Relaxed structures from a DFT study of one triplet O2 molecule in porous organosilicate glass (SiCOH) with two methyl groups to three Si (modelled as Si27C18O45H54)

They can include metastable forms, forms that only their symmetry keeps from distorting, and reference structures, such as a clean host or a free molecule. Many lattices were held, and may come from another functional. Learned potentials proposed many of the starting structures, and made any amorphous part.

A cell of the film with one added O2 (18 C, 54 H, 47 O and 27 Si atoms, net moment 2 μB), relaxed in r2SCAN+rVV10:
146
Lattice="13.1147 -0.3886 -0.0922 -0.3884 13.3201 0.3641 -0.1153 0.3827 12.5071" pbc="T T T"
O 9.85 -0.195 -0.012
C 11.52 3.277 0.12
H 10.944 4.205 0.055
O 3.095 1.048 0.182
H 11.253 9.785 0.408
C 10.349 10.399 0.35
Si 10.782 12.187 0.454
Si 8.365 -0.168 0.65
O 0.852 5.018 0.721
O 12.199 7.327 0.663
Si 2.032 11.034 0.698
O 8.027 1.354 1.113
H 11.463 2.913 1.151
Si 2.293 5.621 1.164
H 9.688 10.107 1.174
O 1.722 9.596 1.337
Si 3.11 0.365 1.638
H 6.423 3.907 1.609
H 8.122 4.412 1.615
H 3.481 3.551 1.71
O 2.474 12.086 1.85
O 1.997 7.023 1.915
O 11.56 12.5 1.854
C 7.352 3.884 2.185
O 4.554 0.613 2.303
C 3.191 4.452 2.261
O 8.01 12.19 2.331
H 4.513 8.714 2.421
H 6.782 9.404 2.378
Si 7.87 2.155 2.518
Si 2.087 8.519 2.498
O 1.977 1.048 2.564
H 4.101 4.902 2.673
H 2.549 4.138 3.091
H 7.187 4.43 3.119
C 3.754 8.857 3.197
O 12.638 10.514 3.199
O 9.281 2.101 3.32
C 7.212 9.672 3.347
Si 11.834 11.919 3.33
H 8.237 9.286 3.38
Si 5.574 0.312 3.519
O 6.77 1.391 3.457
O 0.915 8.66 3.621
H 3.838 9.888 3.56
Si 7.253 11.492 3.591
O 5.75 12.122 3.707
H 11.351 6.293 3.947
Si 1.217 1.058 3.987
H 3.99 8.181 4.025
H 6.634 9.171 4.128
O 10.465 11.646 4.132
O 0.67 2.541 4.331
O -0.423 13.364 4.291
Si 0.222 9.915 4.366
H 9.891 6.965 4.704
Si 9.862 1.994 4.836
O 11.28 2.78 4.847
O 4.844 0.472 4.944
C 10.848 6.471 4.904
O 8.027 11.86 4.976
H 2.751 6.116 5.053
O 10.15 0.446 5.225
O 2.216 0.61 5.167
O 1.35 10.77 5.155
O 12.235 8.941 5.298
Si 12.793 2.708 5.422
H 10.65 5.493 5.354
Si 9.572 12.168 5.393
H 8.514 3.798 5.824
O 0.109 4.623 5.832
Si 3.587 0.222 5.936
H 7.726 2.223 6.02
C 8.691 2.741 6.046
Si 11.903 7.505 5.994
H 3.064 4.703 6.063
C 2.687 5.732 6.077
H 2.413 8.392 6.311
O 0.218 7.175 6.423
Si 2.034 10.767 6.632
H 12.669 0.611 6.723
Si 0.939 5.735 6.659
H 3.348 6.325 6.714
H 3.937 9.216 6.677
O 3.13 11.963 6.682
C 12.908 1.658 6.935
C 2.876 9.155 6.94
H 9.907 10.227 6.86
C 10.053 11.308 6.943
H 9.085 2.674 7.065
H 11.115 11.478 7.153
H 3.763 2.294 7.254
O 11.145 7.836 7.394
C 3.79 1.22 7.463
H 0.801 2.08 7.456
H 12.213 2.012 7.704
O 0.837 11.071 7.698
H 9.479 11.678 7.799
H 4.75 0.998 7.942
H 2.788 8.822 7.978
H 2.993 0.993 8.181
O 0.876 5.391 8.252
H 4.737 10.14 8.896
H 4.642 7.243 9.035
Si 11.506 7.949 8.978
O 12.49 9.209 9.238
Si 0.468 10.767 9.241
O 12.274 6.59 9.421
H 4.338 5.563 9.497
H 4.543 11.797 9.477
H 2.491 3.523 9.602
H 9.419 9.047 9.616
Si 0.481 6.073 9.67
H 9.288 7.288 9.766
C 4.644 10.754 9.795
C 4.516 6.568 9.889
C 9.95 8.143 9.931
O -0.144 12.105 9.917
H 3.913 2.551 10.042
O 1.815 10.332 10.008
O 1.71 7.001 10.172
C 3.068 3.119 10.441
H 5.459 6.555 10.444
H 5.574 10.665 10.364
O 1.334 0.869 10.695
O 0.169 4.883 10.704
Si 3.212 10.244 10.826
H 3.469 3.958 11.02
Si 3.13 7.147 10.957
H 10.148 8.22 11.003
H 6.972 0.27 11.061
O 3.365 8.71 11.342
Si -0.024 12.92 11.308
Si 2.027 2.082 11.538
O 11.631 13.004 11.717
H 9.726 10.555 11.914
H 10.93 2.913 11.983
H 6.843 11.933 11.985
O 3.115 11.239 12.119
Si 0.035 4.325 12.232
O 0.868 2.929 12.285
O 3.078 6.286 12.334
O -0.334 8.264 12.269
C 6.606 12.95 12.312
O 0.587 11.952 12.459
H 5.6 12.937 12.746

A cell of the film with one added O2 (18 C, 54 H, 47 O and 27 Si atoms, net moment 2 μB), relaxed in r2SCAN+rVV10:
146
Lattice="13.1147 -0.3886 -0.0922 -0.3884 13.3201 0.3641 -0.1153 0.3827 12.5071" pbc="T T T"
O 9.874 -0.215 -0.036
O 3.12 1.03 0.163
C 10.46 10.407 0.316
H 11.379 9.814 0.38
Si 10.834 12.208 0.432
Si 8.379 -0.185 0.602
O 0.797 5.047 0.663
Si 2.047 11.057 0.683
H 11.453 2.845 1.044
O 8.06 1.323 1.122
Si 2.233 5.642 1.134
H 9.797 10.093 1.129
O 1.68 9.618 1.291
Si 3.114 0.37 1.631
H 6.42 3.858 1.627
H 8.117 4.37 1.605
H 3.402 3.569 1.716
O 11.598 12.545 1.835
O 1.921 7.045 1.872
O 2.482 12.088 1.856
C 7.358 3.844 2.192
O 7.98 12.115 2.239
O 4.546 0.631 2.314
C 3.112 4.478 2.253
H 4.486 8.695 2.295
Si 2.058 8.539 2.447
H 6.777 9.33 2.395
O 1.967 1.062 2.532
Si 7.887 2.117 2.529
H 4.021 4.93 2.665
H 2.463 4.178 3.082
H 7.204 4.399 3.122
C 3.753 8.846 3.094
O 12.65 10.551 3.183
O 9.292 2.068 3.341
Si 11.849 11.957 3.313
H 8.241 9.263 3.388
C 7.21 9.636 3.35
Si 5.577 0.282 3.508
O 6.786 1.346 3.458
H 3.867 9.872 3.462
Si 7.238 11.463 3.532
O 0.928 8.7 3.607
O 5.733 12.091 3.643
H 4.002 8.16 3.91
Si 1.226 1.086 3.967
H 11.262 6.293 4.018
O 10.463 11.685 4.084
H 6.645 9.154 4.153
O 0.679 2.569 4.31
O -0.416 13.393 4.293
Si 0.227 9.949 4.35
H 9.847 7.019 4.807
O 4.867 0.412 4.945
Si 9.87 1.972 4.859
O 11.287 2.759 4.865
O 8.014 11.887 4.897
H 2.756 6.153 5.008
C 10.8 6.511 4.986
O 2.243 0.648 5.135
O 1.351 10.801 5.15
O 10.149 0.423 5.263
O 12.228 8.973 5.267
Si 12.811 2.735 5.41
Si 9.554 12.158 5.353
H 10.598 5.553 5.474
H 8.515 3.782 5.833
O 0.099 4.667 5.782
Si 3.592 0.239 5.932
H 3.05 4.719 5.994
C 2.689 5.754 6.026
Si 11.913 7.557 6.007
H 7.739 2.204 6.052
C 8.7 2.728 6.066
H 2.431 8.412 6.296
O 0.231 7.215 6.391
Si 0.942 5.769 6.612
H 3.945 9.264 6.639
Si 2.015 10.78 6.635
H 3.359 6.327 6.671
H 9.889 10.136 6.699
O 3.082 11.998 6.732
H 12.741 0.669 6.767
C 12.98 1.723 6.943
C 2.891 9.182 6.92
C 9.982 11.212 6.866
H 9.103 2.675 7.082
H 3.817 2.342 7.197
H 11.02 11.408 7.16
C 3.816 1.273 7.432
H 0.884 2.164 7.434
O 11.212 7.921 7.428
H 12.307 2.094 7.724
O 0.791 11.026 7.686
H 9.333 11.494 7.7
H 4.768 1.038 7.92
H 2.828 8.844 7.959
H 3.012 1.083 8.152
O 0.883 5.418 8.203
H 4.763 10.171 8.894
Si 11.544 7.976 9.019
H 4.678 7.266 9.057
O 10.09 1 9.226
O 12.534 9.218 9.349
Si 0.487 10.79 9.254
O 12.289 6.594 9.431
H 4.385 5.583 9.518
H 4.658 11.808 9.548
H 2.588 3.556 9.605
Si 0.5 6.074 9.635
H 9.304 7.313 9.74
H 9.463 9.076 9.676
O 9.096 13.26 9.678
C 4.707 10.749 9.82
C 4.543 6.592 9.91
O -0.125 12.149 9.89
H 3.991 2.56 10.048
C 9.975 8.15 9.955
O 1.874 10.417 9.982
O 1.727 7.002 10.142
C 3.151 3.137 10.445
H 5.634 10.587 10.378
H 5.476 6.591 10.483
O 1.37 0.92 10.645
O 0.205 4.856 10.641
Si 3.248 10.268 10.828
Si 3.132 7.161 10.95
H 7.001 0.396 11.012
H 3.557 3.964 11.038
H 10.16 8.173 11.033
O 3.349 8.727 11.332
Si 0.011 12.975 11.273
Si 2.082 2.103 11.517
O 11.675 13.065 11.702
H 6.867 12.023 11.822
H 10.996 2.805 11.868
H 9.853 10.559 11.873
O 3.153 11.249 12.133
Si 0.045 4.315 12.173
C 6.629 13.016 12.217
O 0.934 2.957 12.273
O 3.053 6.301 12.326
H 10.798 4.481 12.418
O 0.632 12.012 12.422
C 11.414 3.582 12.517
H 5.621 12.975 12.644

A cell of the film with one added O2 (18 C, 54 H, 47 O and 27 Si atoms, net moment 2 μB), relaxed in r2SCAN+rVV10:
146
Lattice="13.1147 -0.3886 -0.0922 -0.3884 13.3201 0.3641 -0.1153 0.3827 12.5071" pbc="T T T"
O 9.842 -0.284 -0.013
O 3.104 1.02 0.19
H 11.398 9.778 0.431
C 10.47 10.358 0.383
Si 10.82 12.167 0.451
O 0.819 5.068 0.655
Si 2.029 11.041 0.687
H 11.449 2.915 1.041
Si 7.968 13.077 1.009
O 8.037 1.282 1.113
Si 2.256 5.648 1.143
H 9.838 10.057 1.226
O 1.679 9.594 1.289
H 8.016 4.339 1.513
Si 3.124 0.345 1.65
H 6.335 3.783 1.587
H 3.416 3.559 1.681
O 11.597 12.539 1.839
O 1.942 7.032 1.916
O 2.455 12.07 1.866
C 7.284 3.809 2.131
C 3.129 4.458 2.238
O 4.58 0.565 2.296
H 4.493 8.697 2.303
O 7.976 12.111 2.323
H 6.751 9.327 2.442
Si 7.863 2.106 2.502
Si 2.068 8.538 2.463
O 2.016 1.054 2.586
H 4.039 4.897 2.66
H 7.135 4.384 3.05
H 2.478 4.142 3.06
C 3.762 8.865 3.101
O 12.672 10.566 3.2
O 9.278 2.115 3.3
Si 11.856 11.964 3.321
H 8.222 9.23 3.422
C 7.195 9.613 3.398
H 3.877 9.898 3.448
Si 5.581 0.271 3.532
O 6.795 1.328 3.466
O 0.939 8.71 3.623
Si 7.242 11.437 3.61
O 5.742 12.071 3.755
H 4.013 8.195 3.93
Si 1.235 1.09 3.997
H 11.321 6.354 3.963
O 10.475 11.683 4.098
H 6.632 9.124 4.198
O 0.699 2.581 4.327
O -0.421 13.416 4.292
Si 0.253 9.967 4.368
H 9.889 7.065 4.738
Si 9.863 2.005 4.815
O 11.291 2.771 4.816
O 4.833 0.47 4.943
C 10.837 6.548 4.926
H 2.72 6.149 4.954
O 8.045 11.822 4.972
O 10.121 0.453 5.216
O 2.21 0.637 5.195
O 1.387 10.817 5.155
O 12.262 9 5.299
Si 12.8 2.741 5.405
H 10.621 5.579 5.385
Si 9.584 12.172 5.374
H 8.55 3.834 5.813
O 0.083 4.668 5.806
H 3.043 4.716 5.933
Si 3.587 0.256 5.958
H 7.728 2.274 5.99
C 8.704 2.771 6.027
C 2.682 5.75 5.974
Si 11.928 7.565 5.997
H 2.433 8.416 6.325
O 0.239 7.217 6.394
Si 0.952 5.771 6.607
H 3.37 6.325 6.599
H 3.966 9.261 6.6
Si 2.051 10.792 6.641
H 12.679 0.665 6.745
O 3.121 12.007 6.744
H 9.965 10.229 6.826
C 12.924 1.716 6.934
C 2.921 9.191 6.921
C 10.102 11.311 6.911
H 9.089 2.685 7.048
H 11.167 11.489 7.099
H 3.792 2.358 7.222
H 0.819 2.142 7.448
O 11.198 7.894 7.413
C 3.804 1.29 7.459
O 6.581 12.915 7.502
H 12.236 2.089 7.701
O 0.826 11.04 7.691
H 9.543 11.67 7.78
H 4.755 1.067 7.952
H 2.894 8.869 7.966
H 2.998 1.091 8.174
O 0.935 5.435 8.203
O 7.257 13.116 8.505
H 4.742 10.262 8.866
Si 11.547 7.963 9.001
H 4.695 7.229 9.051
Si 0.488 10.786 9.249
O 12.518 9.225 9.306
O 12.319 6.597 9.416
H 4.388 5.558 9.543
H 4.572 11.884 9.543
H 2.588 3.53 9.622
Si 0.534 6.084 9.633
H 9.32 7.277 9.741
H 9.461 9.041 9.681
C 4.672 10.825 9.801
C 4.56 6.571 9.917
O -0.119 12.143 9.891
C 9.986 8.119 9.952
O 1.853 10.382 10.001
H 3.985 2.533 10.082
O 1.75 7.017 10.157
H 5.613 10.699 10.345
C 3.143 3.114 10.469
H 5.496 6.571 10.483
O 0.236 4.861 10.636
O 1.34 0.911 10.681
Si 3.246 10.281 10.823
H 6.971 0.217 11.049
Si 3.161 7.171 10.956
H 10.181 8.14 11.028
H 3.547 3.944 11.059
O 3.403 8.74 11.313
Si -0.011 12.954 11.285
Si 2.065 2.092 11.544
O 11.64 13.019 11.702
H 10.995 2.851 11.871
H 9.833 10.479 11.964
H 6.828 11.876 11.969
O 3.135 11.251 12.135
Si 0.059 4.335 12.171
O 0.926 2.964 12.293
O 3.08 6.334 12.345
C 6.597 12.894 12.299
H 10.818 4.539 12.392
O 0.607 11.987 12.432
C 11.42 3.633 12.509
H 5.59 12.887 12.73

A cell of the film with one added O2 (18 C, 54 H, 47 O and 27 Si atoms, net moment 2 μB), relaxed in r2SCAN+rVV10:
146
Lattice="13.1147 -0.3886 -0.0922 -0.3884 13.3201 0.3641 -0.1153 0.3827 12.5071" pbc="T T T"
O 9.823 -0.235 -0.025
H 10.922 4.17 0.049
C 11.509 3.249 0.121
O 3.082 1.039 0.186
H 11.324 9.798 0.427
C 10.402 10.383 0.351
Si 10.779 12.183 0.459
Si 8.342 -0.198 0.644
O 0.831 5.009 0.718
O 12.132 7.238 0.689
Si 2.009 11.037 0.705
O 8.019 1.326 1.115
H 11.459 2.894 1.156
Si 2.261 5.624 1.174
H 9.737 10.071 1.165
O 1.686 9.597 1.332
Si 3.095 0.362 1.645
H 6.371 3.852 1.613
H 8.062 4.383 1.591
H 3.464 3.566 1.737
O 1.94 7.023 1.919
O 2.453 12.083 1.862
O 11.532 12.514 1.869
C 7.309 3.849 2.178
O 4.54 0.607 2.307
C 3.164 4.468 2.282
O 7.989 12.155 2.321
H 4.482 8.688 2.369
H 6.757 9.37 2.368
Si 7.854 2.129 2.518
Si 2.056 8.521 2.493
O 1.964 1.052 2.569
H 4.068 4.93 2.693
H 2.523 4.153 3.112
H 7.147 4.403 3.108
C 3.74 8.838 3.16
O 12.624 10.532 3.212
O 9.267 2.096 3.32
C 7.193 9.639 3.334
Si 11.814 11.934 3.344
H 8.222 9.262 3.357
Si 5.561 0.285 3.518
O 6.768 1.35 3.461
H 3.846 9.864 3.528
O 0.904 8.679 3.633
Si 7.226 11.46 3.58
O 5.722 12.091 3.69
H 11.333 6.317 3.937
Si 1.208 1.065 3.994
H 3.983 8.153 3.979
H 6.626 9.13 4.119
O 10.447 11.652 4.146
O 12.67 12.997 4.208
O 0.675 2.551 4.35
Si 0.208 9.932 4.378
H 9.876 6.989 4.697
Si 9.841 1.986 4.84
O 4.835 0.443 4.945
O 11.272 2.746 4.852
C 10.83 6.489 4.894
H 2.712 6.112 5.038
O 7.995 11.832 4.964
O 10.093 0.434 5.242
O 2.208 0.601 5.167
O 1.333 10.786 5.171
H 10.627 5.51 5.338
O 12.222 8.954 5.309
Si 12.782 2.699 5.437
Si 9.532 12.156 5.398
H 8.514 3.819 5.808
Si 3.577 0.216 5.941
O 0.07 4.62 5.858
H 7.709 2.254 6.022
C 8.679 2.762 6.042
H 3.023 4.689 6.034
Si 11.885 7.513 5.994
C 2.657 5.721 6.06
H 2.372 8.394 6.325
O 0.197 7.175 6.421
H 12.713 0.595 6.739
Si 0.916 5.736 6.663
H 3.331 6.304 6.693
H 3.899 9.209 6.696
Si 2.01 10.773 6.651
O 3.112 11.963 6.71
H 9.872 10.201 6.84
C 9.992 11.284 6.946
C 12.911 1.651 6.951
C 2.838 9.154 6.957
H 9.074 2.701 7.061
H 3.76 2.305 7.233
H 11.043 11.474 7.192
O 11.123 7.833 7.394
C 3.784 1.234 7.455
H 0.797 2.109 7.484
H 12.196 1.98 7.713
O 0.811 11.081 7.714
H 9.38 11.625 7.787
H 4.742 1.015 7.939
H 2.746 8.818 7.995
H 2.986 1.017 8.174
O 0.876 5.412 8.262
H 4.695 10.153 8.892
H 4.596 7.248 9.04
Si 11.478 7.948 8.979
O 12.455 9.215 9.239
Si 0.436 10.771 9.254
O 12.249 6.591 9.425
H 4.297 5.568 9.507
H 4.487 11.808 9.47
H 2.502 3.525 9.607
H 9.387 9.041 9.608
Si 0.459 6.079 9.68
H 9.255 7.28 9.746
C 4.602 10.768 9.791
C 4.478 6.574 9.896
C 9.915 8.135 9.923
O -0.177 12.11 9.928
H 3.918 2.547 10.049
O 1.778 10.331 10.029
O 1.674 7.013 10.207
C 3.074 3.116 10.447
H 5.427 6.561 10.442
H 5.538 10.691 10.352
O 1.332 0.87 10.685
O 0.145 4.878 10.701
Si 3.183 10.25 10.835
H 3.475 3.952 11.031
Si 3.102 7.155 10.976
H 10.103 8.207 10.998
H 6.942 0.242 11.056
Si -0.038 12.933 11.312
O 3.346 8.719 11.355
Si 2.025 2.079 11.536
O 11.627 13.034 11.734
H 9.802 10.522 11.907
H 10.925 2.873 11.993
H 6.791 11.906 11.997
O 3.093 11.245 12.128
Si 0.019 4.314 12.227
O 12.675 7.87 12.194
O 0.863 2.925 12.279
C 6.571 12.931 12.314
O 3.059 6.296 12.354
O 0.569 11.966 12.466
H 5.567 12.938 12.753

A cell of the film with one added O2 (18 C, 54 H, 47 O and 27 Si atoms, net moment 2 μB), relaxed in r2SCAN+rVV10:
146
Lattice="13.1147 -0.3886 -0.0922 -0.3884 13.3201 0.3641 -0.1153 0.3827 12.5071" pbc="T T T"
O 9.845 -0.273 0
O 3.102 1.045 0.205
C 10.505 10.38 0.391
H 11.438 9.81 0.455
Si 10.832 12.192 0.466
O 0.796 5.093 0.684
Si 2.027 11.077 0.716
H 11.436 2.923 1.048
Si 7.968 13.086 1.013
O 8.043 1.285 1.137
Si 2.231 5.678 1.173
H 9.862 10.071 1.223
O 1.653 9.636 1.317
H 7.98 4.343 1.503
H 6.306 3.769 1.608
Si 3.13 0.379 1.668
H 3.39 3.595 1.732
O 1.913 7.071 1.928
O 2.46 12.103 1.896
O 11.601 12.571 1.856
C 7.263 3.811 2.137
O 4.594 0.603 2.3
C 3.102 4.498 2.281
H 4.479 8.717 2.287
O 7.957 12.096 2.309
Si 7.864 2.119 2.52
Si 2.055 8.573 2.481
H 6.735 9.314 2.516
O 2.032 1.092 2.612
H 4.012 4.943 2.699
H 2.452 4.189 3.106
H 7.122 4.392 3.053
C 3.76 8.89 3.095
O 12.676 10.603 3.226
O 9.28 2.15 3.315
Si 11.861 12.002 3.34
H 3.886 9.922 3.44
Si 5.581 0.291 3.542
O 6.805 1.338 3.492
H 8.214 9.242 3.486
C 7.189 9.628 3.459
Si 7.235 11.457 3.619
O 0.943 8.747 3.657
O 5.733 12.089 3.76
O -0.027 0.137 3.942
H 4.019 8.219 3.921
Si 1.24 1.131 4.018
H 11.305 6.389 4.006
O 10.48 11.725 4.119
O 0.702 2.623 4.34
H 6.629 9.167 4.278
Si 0.255 10.006 4.397
Si 9.866 2.046 4.83
O 11.294 2.813 4.828
H 9.884 7.111 4.79
O 4.821 0.487 4.945
H 2.73 6.199 4.991
C 10.83 6.591 4.972
O 8.043 11.88 4.967
O 10.125 0.496 5.236
O 2.205 0.681 5.226
O 1.387 10.858 5.185
O 12.262 9.04 5.327
Si 12.804 2.786 5.416
H 10.613 5.625 5.438
Si 9.579 12.217 5.387
H 8.548 3.881 5.805
O 0.086 4.715 5.812
Si 3.586 0.294 5.978
H 7.737 2.319 6.015
C 8.709 2.823 6.037
H 3.044 4.757 5.959
C 2.685 5.792 6.007
Si 11.929 7.609 6.032
H 2.465 8.458 6.325
O 0.242 7.26 6.425
Si 0.951 5.81 6.629
H 3.369 6.36 6.642
H 3.987 9.319 6.61
Si 2.052 10.824 6.671
H 12.704 0.712 6.761
H 9.925 10.266 6.838
O 3.108 12.052 6.785
C 12.932 1.766 6.949
C 2.943 9.231 6.931
C 10.07 11.347 6.928
H 9.102 2.757 7.056
H 11.134 11.515 7.135
H 3.82 2.407 7.219
O 11.205 7.942 7.449
O 6.319 12.4 7.405
C 3.834 1.34 7.465
H 0.825 2.209 7.468
H 12.235 2.13 7.712
O 0.825 11.044 7.723
H 9.498 11.709 7.788
H 4.795 1.121 7.942
H 2.921 8.895 7.972
O 7.028 13.137 8.08
H 3.042 1.15 8.198
O 0.922 5.459 8.222
H 4.732 10.277 8.901
Si 11.546 7.995 9.039
H 4.72 7.271 9.112
Si 0.489 10.809 9.284
O 12.321 6.628 9.444
O 12.51 9.259 9.361
H 2.597 3.576 9.649
H 4.399 5.594 9.571
H 4.592 11.89 9.603
Si 0.532 6.109 9.655
H 9.45 9.052 9.723
H 9.322 7.286 9.764
C 4.674 10.826 9.845
O -0.108 12.178 9.912
C 4.569 6.6 9.965
C 9.98 8.131 9.986
O 1.853 10.405 10.037
H 3.989 2.57 10.103
O 1.755 7.036 10.173
H 5.613 10.675 10.385
C 3.151 3.153 10.494
H 5.496 6.586 10.546
O 1.343 0.956 10.689
O 0.235 4.888 10.658
Si 3.242 10.295 10.864
H 6.988 0.287 11.049
Si 3.155 7.189 10.99
H 3.56 3.977 11.088
H 10.172 8.142 11.063
Si -0.003 12.997 11.301
O 3.387 8.756 11.361
Si 2.068 2.128 11.562
O 11.647 13.059 11.719
H 10.997 2.859 11.875
H 6.84 11.93 11.919
H 9.886 10.496 11.964
Si 0.051 4.359 12.192
O 3.137 11.272 12.171
O 0.929 2.996 12.317
C 6.605 12.937 12.279
H 10.803 4.545 12.397
O 3.061 6.345 12.375
C 11.412 3.643 12.517
O 0.617 12.039 12.454
H 5.595 12.917 12.7

A cell of the film with one added O2 (18 C, 54 H, 47 O and 27 Si atoms, net moment 2 μB), relaxed in r2SCAN+rVV10:
146
Lattice="13.1147 -0.3886 -0.0922 -0.3884 13.3201 0.3641 -0.1153 0.3827 12.5071" pbc="T T T"
O 9.867 -0.29 -0.031
C 11.564 3.19 0.028
O 3.141 0.998 0.181
C 10.508 10.352 0.342
H 11.438 9.779 0.413
Si 10.845 12.162 0.444
O 0.828 5.043 0.673
Si 2.061 11.032 0.694
Si 7.994 13.066 0.992
O 8.065 1.26 1.13
H 11.489 2.84 1.063
Si 2.268 5.625 1.149
H 9.85 10.034 1.158
O 1.693 9.59 1.296
H 7.988 4.324 1.526
Si 3.141 0.337 1.648
H 6.319 3.73 1.582
H 3.426 3.542 1.714
O 11.596 12.519 1.85
O 1.965 7.023 1.898
O 2.5 12.056 1.873
C 7.262 3.777 2.135
O 4.579 0.586 2.324
C 3.14 4.448 2.259
H 4.503 8.707 2.313
O 8.002 12.066 2.281
H 6.786 9.281 2.44
Si 7.872 2.087 2.515
Si 2.079 8.523 2.462
O 2.003 1.035 2.555
H 4.051 4.892 2.675
H 2.49 4.143 3.085
H 7.09 4.349 3.053
C 3.767 8.854 3.112
O 12.669 10.535 3.199
O 9.286 2.126 3.313
Si 11.861 11.937 3.328
H 8.252 9.21 3.43
C 7.223 9.587 3.394
Si 5.599 0.239 3.53
O 6.817 1.294 3.481
H 3.871 9.882 3.477
O 0.94 8.678 3.614
Si 7.256 11.415 3.573
O 5.751 12.044 3.684
H 4.023 8.172 3.93
Si 1.248 1.063 3.982
H 11.26 6.265 4.04
O 10.485 11.656 4.114
H 6.658 9.109 4.198
O 0.714 2.551 4.326
O -0.405 13.384 4.296
Si 0.241 9.926 4.363
Si 9.879 1.996 4.823
O 11.311 2.755 4.825
H 9.851 6.995 4.838
O 8.036 11.834 4.939
O 4.875 0.384 4.96
H 2.765 6.129 5.004
C 10.805 6.487 5.011
O 10.135 0.439 5.205
O 2.25 0.609 5.157
O 1.365 10.771 5.169
O 12.24 8.946 5.276
Si 12.822 2.716 5.406
Si 9.573 12.161 5.369
H 10.606 5.531 5.503
H 8.549 3.81 5.83
O 0.112 4.641 5.806
Si 3.602 0.205 5.95
H 7.762 2.234 6.03
C 8.728 2.752 6.048
H 3.061 4.694 5.987
C 2.703 5.73 6.022
Si 11.924 7.534 6.023
H 2.442 8.379 6.312
O 0.241 7.19 6.406
Si 0.961 5.747 6.623
H 3.96 9.227 6.649
H 12.733 0.633 6.738
H 3.38 6.3 6.663
Si 2.031 10.746 6.653
H 9.915 10.214 6.823
O 3.098 11.964 6.75
C 12.952 1.688 6.934
C 2.905 9.148 6.934
C 10.038 11.297 6.92
H 9.131 2.681 7.064
H 3.823 2.307 7.217
H 11.091 11.485 7.16
O 11.228 7.908 7.444
C 3.818 1.238 7.451
H 0.843 2.135 7.456
H 12.251 2.04 7.698
O 0.807 10.99 7.705
H 9.432 11.645 7.762
H 4.764 1.001 7.949
O 6.063 3.926 8.047
H 2.845 8.81 7.973
H 3.006 1.047 8.162
O 0.923 5.404 8.218
O 6.531 3.089 8.808
H 4.758 10.177 8.885
Si 11.559 7.951 9.036
H 4.705 7.237 9.065
Si 0.498 10.763 9.274
O 12.321 6.575 9.435
O 12.529 9.206 9.375
H 4.37 5.559 9.509
H 2.63 3.527 9.624
Si 0.532 6.058 9.648
H 4.648 11.808 9.555
H 9.454 9.005 9.707
H 9.337 7.238 9.762
C 4.707 10.747 9.817
C 4.558 6.558 9.913
O -0.097 12.132 9.904
C 9.99 8.09 9.978
O 1.878 10.373 10.006
H 4.013 2.501 10.059
O 1.752 6.991 10.163
H 5.641 10.586 10.364
C 3.188 3.096 10.461
H 5.494 6.525 10.479
O 1.376 0.907 10.669
O 0.237 4.838 10.653
Si 3.264 10.247 10.837
H 7.004 0.269 11.034
Si 3.162 7.142 10.963
H 3.617 3.914 11.05
H 10.181 8.11 11.055
O 3.391 8.708 11.34
Si 0.024 12.955 11.29
Si 2.106 2.08 11.539
O 11.681 13.033 11.715
H 11.027 2.795 11.89
H 9.906 10.483 11.901
H 6.839 11.91 11.912
O 3.166 11.228 12.142
Si 0.079 4.305 12.188
O 0.972 2.951 12.297
O 3.089 6.286 12.342
C 6.62 12.923 12.267
H 10.834 4.473 12.437
O 0.647 11.995 12.44
H 5.611 12.917 12.695
